Relaxed structures from a DFT study of SiH3OCH3 adsorbed on Si-terminated NbSi2(10-12)

They can include metastable forms and reference structures, such as a clean host or a free molecule. Learned potentials proposed many of the starting structures, and made any amorphous part.

A slab (CH6Nb27OSi61), relaxed in rev-vdW-DF2 with the first 45 atoms held:
96
Lattice="14.3393 0 0 -4.658 10.7008 0 0 0 25" pbc="T T F"
Si 10.837 1.617 6
Si 6.56 2.243 6.037
Si -0.275 5.184 6
Si 9.787 5.81 6.037
Si 2.952 8.751 6
Si -1.325 9.377 6.037
Si 13.782 0.504 6.487
Si 2.67 4.071 6.487
Si 5.897 7.638 6.487
Nb 8.364 0.541 6.881
Si 4.105 1.081 6.863
Nb 11.592 4.108 6.881
Si 7.332 4.648 6.863
Nb 0.479 7.674 6.881
Si 10.559 8.215 6.863
Nb 0.284 2.986 7.313
Nb 3.511 6.553 7.313
Nb 6.738 10.12 7.313
Nb 1.702 0.082 7.744
Nb 4.929 3.648 7.744
Nb 8.156 7.215 7.744
Si 9.119 3.031 7.763
Si -1.993 6.598 7.763
Si 1.234 10.165 7.763
Si 12.238 1.901 8.138
Si 1.126 5.468 8.138
Si 4.353 9.035 8.138
Si 6.803 2.023 8.588
Si 2.526 2.649 8.626
Si 10.03 5.59 8.588
Si 5.753 6.216 8.626
Si -1.082 9.157 8.588
Si 8.981 9.783 8.626
Si 9.748 0.911 9.076
Si -1.364 4.478 9.076
Si 1.863 8.045 9.076
Nb 4.331 0.947 9.47
Si 0.071 1.487 9.451
Nb 7.558 4.514 9.47
Si 3.298 5.054 9.451
Nb 10.785 8.081 9.47
Si 6.525 8.621 9.451
Nb 10.589 3.393 9.901
Nb -0.523 6.96 9.901
Nb 2.704 10.526 9.901
Nb 12.008 0.502 10.318
Si 5.076 3.422 10.32
Nb 0.895 4.054 10.308
Si 8.325 7.001 10.345
Nb 4.121 7.632 10.306
Si -2.801 10.566 10.326
Si 8.217 2.304 10.711
Si 11.448 5.861 10.741
Si 0.342 9.44 10.694
Si 12.838 3.075 11.177
Si 5.946 5.992 11.216
Si 1.732 6.634 11.174
Si 9.16 9.535 11.235
Si 4.949 10.203 11.183
Si 2.731 2.429 11.26
Si 5.704 1.331 11.716
Si 8.936 4.887 11.67
Si -2.159 8.473 11.685
Nb 0.3 1.384 12.036
Nb 3.535 4.946 12.036
Nb 6.747 8.518 12.04
Si 10.465 1.88 12.213
Si -0.62 5.448 12.215
Si 2.599 9.036 12.221
Nb 3.364 0.202 12.421
Nb 6.577 3.782 12.408
Nb 9.822 7.306 12.527
Nb 0.116 8.044 12.839
Nb 7.967 0.881 12.867
Si 1.167 3.813 12.948
Nb 11.179 4.467 12.948
Si 4.383 7.35 12.942
Si 12.253 0.188 12.968
Si -3.682 9.829 13.144
Si 4.195 2.64 13.222
Si 7.363 6.211 13.194
Si 8.87 3.258 13.541
Si 12.767 2.519 13.551
Si 1.725 6.197 13.581
Si -2.047 6.929 13.62
Si 4.89 9.712 13.58
Si 1.048 10.425 13.6
H 9.553 7.614 14.381
H 11.164 4.698 14.846
Si 10.18 6.067 14.8
O -2.699 6.988 15.402
H 9.396 5.827 16.046
H -1.618 5.489 16.404
C -1.867 6.556 16.508
H -0.951 7.16 16.487
H -2.424 6.732 17.437

A slab (CH6Nb27OSi61), relaxed in rev-vdW-DF2 with the first 45 atoms held:
96
Lattice="14.3393 0 0 -4.658 10.7008 0 0 0 25" pbc="T T F"
Si 10.837 1.617 6
Si 6.56 2.243 6.037
Si -0.275 5.184 6
Si 9.787 5.81 6.037
Si 2.952 8.751 6
Si -1.325 9.377 6.037
Si 13.782 0.504 6.487
Si 2.67 4.071 6.487
Si 5.897 7.638 6.487
Nb 8.364 0.541 6.881
Si 4.105 1.081 6.863
Nb 11.592 4.108 6.881
Si 7.332 4.648 6.863
Nb 0.479 7.674 6.881
Si 10.559 8.215 6.863
Nb 0.284 2.986 7.313
Nb 3.511 6.553 7.313
Nb 6.738 10.12 7.313
Nb 1.702 0.082 7.744
Nb 4.929 3.648 7.744
Nb 8.156 7.215 7.744
Si 9.119 3.031 7.763
Si -1.993 6.598 7.763
Si 1.234 10.165 7.763
Si 12.238 1.901 8.138
Si 1.126 5.468 8.138
Si 4.353 9.035 8.138
Si 6.803 2.023 8.588
Si 2.526 2.649 8.626
Si 10.03 5.59 8.588
Si 5.753 6.216 8.626
Si -1.082 9.157 8.588
Si 8.981 9.783 8.626
Si 9.748 0.911 9.076
Si -1.364 4.478 9.076
Si 1.863 8.045 9.076
Nb 4.331 0.947 9.47
Si 0.071 1.487 9.451
Nb 7.558 4.514 9.47
Si 3.298 5.054 9.451
Nb 10.785 8.081 9.47
Si 6.525 8.621 9.451
Nb 10.589 3.393 9.901
Nb -0.523 6.96 9.901
Nb 2.704 10.526 9.901
Nb 12.01 0.497 10.32
Si 5.076 3.417 10.318
Nb 0.892 4.058 10.31
Si 8.334 6.999 10.348
Nb 4.116 7.632 10.303
Si -2.803 10.56 10.324
Si 8.217 2.307 10.714
Si 11.439 5.879 10.747
Si 0.33 9.446 10.701
Si 12.84 3.071 11.167
Si 5.934 5.981 11.181
Si 1.73 6.63 11.166
Si 9.171 9.533 11.246
Si 4.948 10.204 11.187
Si 2.726 2.428 11.259
Si 5.7 1.326 11.714
Si 8.926 4.902 11.712
Si -2.178 8.46 11.7
Nb 0.305 1.377 12.038
Nb 3.534 4.944 12.036
Nb 6.744 8.514 12.035
Si 10.471 1.876 12.207
Si -0.635 5.448 12.2
Si 2.583 9.03 12.205
Nb 3.354 0.201 12.414
Nb 6.568 3.777 12.4
Nb 9.819 7.318 12.547
Nb 0.105 8.03 12.848
Nb 7.957 0.868 12.863
Si 1.161 3.803 12.947
Nb 11.189 4.46 12.945
Si 4.387 7.343 12.938
Si 12.257 0.182 12.969
Si 4.193 2.632 13.217
Si 7.273 6.211 13.172
Si -3.696 9.806 13.184
Si 12.783 2.523 13.543
Si 8.869 3.233 13.537
Si 1.722 6.187 13.564
Si -2.058 6.902 13.589
Si 4.873 9.694 13.584
Si 1.034 10.431 13.601
H 9.442 7.382 14.424
H 11.149 4.618 14.841
Si 10.177 5.966 14.936
O 8.873 5.212 15.67
H 10.953 6.629 16.036
H 7.615 6.825 16.156
C 8.022 5.896 16.594
H 7.187 5.225 16.838
H 8.572 6.146 17.515

A slab (CH6Nb27OSi61), relaxed in rev-vdW-DF2 with the first 45 atoms held:
96
Lattice="14.3393 0 0 -4.658 10.7008 0 0 0 25" pbc="T T F"
Si 10.837 1.617 6
Si 6.56 2.243 6.037
Si -0.275 5.184 6
Si 9.787 5.81 6.037
Si 2.952 8.751 6
Si -1.325 9.377 6.037
Si 13.782 0.504 6.487
Si 2.67 4.071 6.487
Si 5.897 7.638 6.487
Nb 8.364 0.541 6.881
Si 4.105 1.081 6.863
Nb 11.592 4.108 6.881
Si 7.332 4.648 6.863
Nb 0.479 7.674 6.881
Si 10.559 8.215 6.863
Nb 0.284 2.986 7.313
Nb 3.511 6.553 7.313
Nb 6.738 10.12 7.313
Nb 1.702 0.082 7.744
Nb 4.929 3.648 7.744
Nb 8.156 7.215 7.744
Si 9.119 3.031 7.763
Si -1.993 6.598 7.763
Si 1.234 10.165 7.763
Si 12.238 1.901 8.138
Si 1.126 5.468 8.138
Si 4.353 9.035 8.138
Si 6.803 2.023 8.588
Si 2.526 2.649 8.626
Si 10.03 5.59 8.588
Si 5.753 6.216 8.626
Si -1.082 9.157 8.588
Si 8.981 9.783 8.626
Si 9.748 0.911 9.076
Si -1.364 4.478 9.076
Si 1.863 8.045 9.076
Nb 4.331 0.947 9.47
Si 0.071 1.487 9.451
Nb 7.558 4.514 9.47
Si 3.298 5.054 9.451
Nb 10.785 8.081 9.47
Si 6.525 8.621 9.451
Nb 10.589 3.393 9.901
Nb -0.523 6.96 9.901
Nb 2.704 10.526 9.901
Nb 12.002 0.493 10.308
Si 5.087 3.428 10.322
Nb 0.896 4.077 10.335
Si 8.303 6.986 10.321
Nb 4.121 7.625 10.305
Si -2.807 10.567 10.316
Si 8.217 2.304 10.715
Si 11.437 5.861 10.705
Si 0.335 9.439 10.712
Si 2.729 2.433 11.244
Si 12.835 3.06 11.187
Si 1.749 6.668 11.158
Si 9.18 9.567 11.238
Si 4.952 10.194 11.169
Si 5.955 5.996 11.258
Si 5.712 1.337 11.686
Si 8.93 4.896 11.719
Si -2.178 8.482 11.695
Nb 0.304 1.368 12.04
Nb 3.529 4.947 12.034
Nb 6.763 8.511 12.041
Si 10.453 1.89 12.209
Si -0.671 5.433 12.194
Si 2.565 9.041 12.162
Nb 3.349 0.212 12.393
Nb 6.582 3.769 12.409
Nb 9.797 7.356 12.409
Si 12.266 0.201 12.947
Nb 7.948 0.869 12.868
Nb 11.191 4.424 12.864
Si 4.387 7.364 12.929
Nb 0.098 8.027 12.913
Si 1.165 3.705 12.96
Si 4.203 2.634 13.205
Si 7.42 6.199 13.219
Si -3.715 9.774 13.212
Si 1.608 5.975 13.546
Si -2.272 6.801 13.511
Si 12.754 2.538 13.581
Si 8.908 3.283 13.603
Si 4.962 9.765 13.565
Si 1 10.466 13.626
H -1.17 7.616 14.407
Si 1.393 8.046 15.201
O 1.862 6.24 15.313
H 2.75 8.635 15.449
H 3.87 6.073 15.879
H 2.881 4.572 16.008
C 2.89 5.659 16.16
H 0.635 8.162 16.491
H 2.642 5.907 17.199

A slab (CH6Nb27OSi61), relaxed in rev-vdW-DF2 with the first 45 atoms held:
96
Lattice="14.3393 0 0 -4.658 10.7008 0 0 0 25" pbc="T T F"
Si 10.837 1.617 6
Si 6.56 2.243 6.037
Si -0.275 5.184 6
Si 9.787 5.81 6.037
Si 2.952 8.751 6
Si -1.325 9.377 6.037
Si 13.782 0.504 6.487
Si 2.67 4.071 6.487
Si 5.897 7.638 6.487
Nb 8.364 0.541 6.881
Si 4.105 1.081 6.863
Nb 11.592 4.108 6.881
Si 7.332 4.648 6.863
Nb 0.479 7.674 6.881
Si 10.559 8.215 6.863
Nb 0.284 2.986 7.313
Nb 3.511 6.553 7.313
Nb 6.738 10.12 7.313
Nb 1.702 0.082 7.744
Nb 4.929 3.648 7.744
Nb 8.156 7.215 7.744
Si 9.119 3.031 7.763
Si -1.993 6.598 7.763
Si 1.234 10.165 7.763
Si 12.238 1.901 8.138
Si 1.126 5.468 8.138
Si 4.353 9.035 8.138
Si 6.803 2.023 8.588
Si 2.526 2.649 8.626
Si 10.03 5.59 8.588
Si 5.753 6.216 8.626
Si -1.082 9.157 8.588
Si 8.981 9.783 8.626
Si 9.748 0.911 9.076
Si -1.364 4.478 9.076
Si 1.863 8.045 9.076
Nb 4.331 0.947 9.47
Si 0.071 1.487 9.451
Nb 7.558 4.514 9.47
Si 3.298 5.054 9.451
Nb 10.785 8.081 9.47
Si 6.525 8.621 9.451
Nb 10.589 3.393 9.901
Nb -0.523 6.96 9.901
Nb 2.704 10.526 9.901
Nb 12.006 0.503 10.31
Si 5.081 3.423 10.317
Nb 0.891 4.061 10.314
Si 8.325 6.995 10.349
Nb 4.118 7.631 10.303
Si -2.803 10.571 10.324
Si 8.219 2.304 10.704
Si 0.342 9.444 10.702
Si 11.453 5.843 10.753
Si 12.825 3.08 11.193
Si 5.94 5.991 11.211
Si 1.726 6.633 11.171
Si 9.16 9.546 11.236
Si 4.95 10.206 11.18
Si 2.729 2.438 11.259
Si -2.144 8.465 11.647
Si 5.709 1.332 11.704
Si 8.953 4.897 11.711
Nb 0.304 1.396 12.033
Nb 3.538 4.95 12.032
Nb 6.748 8.518 12.037
Si 10.477 1.893 12.212
Si -0.647 5.453 12.232
Si 2.59 9.029 12.204
Nb 3.374 0.21 12.407
Nb 6.58 3.775 12.397
Nb 9.821 7.362 12.539
Si 12.259 0.206 12.948
Nb 7.961 0.874 12.854
Si 4.39 7.35 12.94
Nb 0.109 8.036 12.859
Si 1.167 3.814 12.953
Nb 11.18 4.45 12.992
Si -3.635 9.843 13.115
Si 4.208 2.641 13.214
Si 7.353 6.2 13.184
Si -2.112 6.981 13.546
Si 12.836 2.574 13.578
Si 8.872 3.227 13.553
Si 1.736 6.196 13.572
Si 4.897 9.714 13.576
Si 1.049 10.431 13.597
H 9.395 8.008 14.252
Si 9.993 6.565 15.084
O 10.992 5.107 15.166
H 8.724 6.05 15.712
H 10.644 7.419 16.133
H 11.761 3.564 16.297
H 9.968 3.678 16.295
C 10.908 4.257 16.32
H 10.947 4.877 17.228

A slab (CH6Nb27OSi61), relaxed in rev-vdW-DF2 with the first 45 atoms held:
96
Lattice="14.3393 0 0 -4.658 10.7008 0 0 0 25" pbc="T T F"
Si 10.837 1.617 6
Si 6.56 2.243 6.037
Si -0.275 5.184 6
Si 9.787 5.81 6.037
Si 2.952 8.751 6
Si -1.325 9.377 6.037
Si 13.782 0.504 6.487
Si 2.67 4.071 6.487
Si 5.897 7.638 6.487
Nb 8.364 0.541 6.881
Si 4.105 1.081 6.863
Nb 11.592 4.108 6.881
Si 7.332 4.648 6.863
Nb 0.479 7.674 6.881
Si 10.559 8.215 6.863
Nb 0.284 2.986 7.313
Nb 3.511 6.553 7.313
Nb 6.738 10.12 7.313
Nb 1.702 0.082 7.744
Nb 4.929 3.648 7.744
Nb 8.156 7.215 7.744
Si 9.119 3.031 7.763
Si -1.993 6.598 7.763
Si 1.234 10.165 7.763
Si 12.238 1.901 8.138
Si 1.126 5.468 8.138
Si 4.353 9.035 8.138
Si 6.803 2.023 8.588
Si 2.526 2.649 8.626
Si 10.03 5.59 8.588
Si 5.753 6.216 8.626
Si -1.082 9.157 8.588
Si 8.981 9.783 8.626
Si 9.748 0.911 9.076
Si -1.364 4.478 9.076
Si 1.863 8.045 9.076
Nb 4.331 0.947 9.47
Si 0.071 1.487 9.451
Nb 7.558 4.514 9.47
Si 3.298 5.054 9.451
Nb 10.785 8.081 9.47
Si 6.525 8.621 9.451
Nb 10.589 3.393 9.901
Nb -0.523 6.96 9.901
Nb 2.704 10.526 9.901
Nb 12 0.499 10.304
Si 5.093 3.43 10.323
Nb 0.894 4.063 10.306
Si 8.313 6.992 10.324
Nb 4.121 7.626 10.306
Si -2.804 10.561 10.334
Si 8.224 2.302 10.707
Si 11.448 5.869 10.709
Si 0.337 9.435 10.72
Si 12.832 3.075 11.187
Si 5.963 6 11.245
Si 1.717 6.636 11.171
Si 9.162 9.55 11.196
Si 4.952 10.205 11.178
Si 2.689 2.408 11.283
Si 5.706 1.294 11.737
Si 8.939 4.905 11.71
Si -2.177 8.451 11.691
Nb 0.289 1.376 12.043
Nb 3.535 4.969 12.015
Nb 6.763 8.514 12.034
Si 10.468 1.897 12.209
Si -0.648 5.457 12.215
Si 2.599 9.018 12.19
Nb 6.603 3.772 12.39
Nb 9.816 7.344 12.417
Nb 3.361 0.161 12.507
Si 12.27 0.216 12.941
Nb 7.974 0.886 12.866
Si 1.15 3.798 12.939
Nb 11.193 4.455 12.867
Si 4.396 7.365 12.945
Nb 0.083 8.012 12.873
Si 4.241 2.747 13.181
Si 7.412 6.2 13.216
Si -3.803 9.768 13.195
Si 12.771 2.577 13.583
Si 8.924 3.292 13.59
Si 1.743 6.204 13.569
Si -2.186 6.84 13.595
Si 4.939 9.74 13.572
Si 1.117 10.366 13.614
H -1.844 10.015 14.114
Si 3.221 0.89 15.003
O 3.958 2.552 14.962
H 1.884 1.221 15.598
H 4.536 4.436 15.599
C 3.981 3.573 15.994
H 4.035 0.274 16.098
H 2.948 3.858 16.236
H 4.491 3.155 16.871
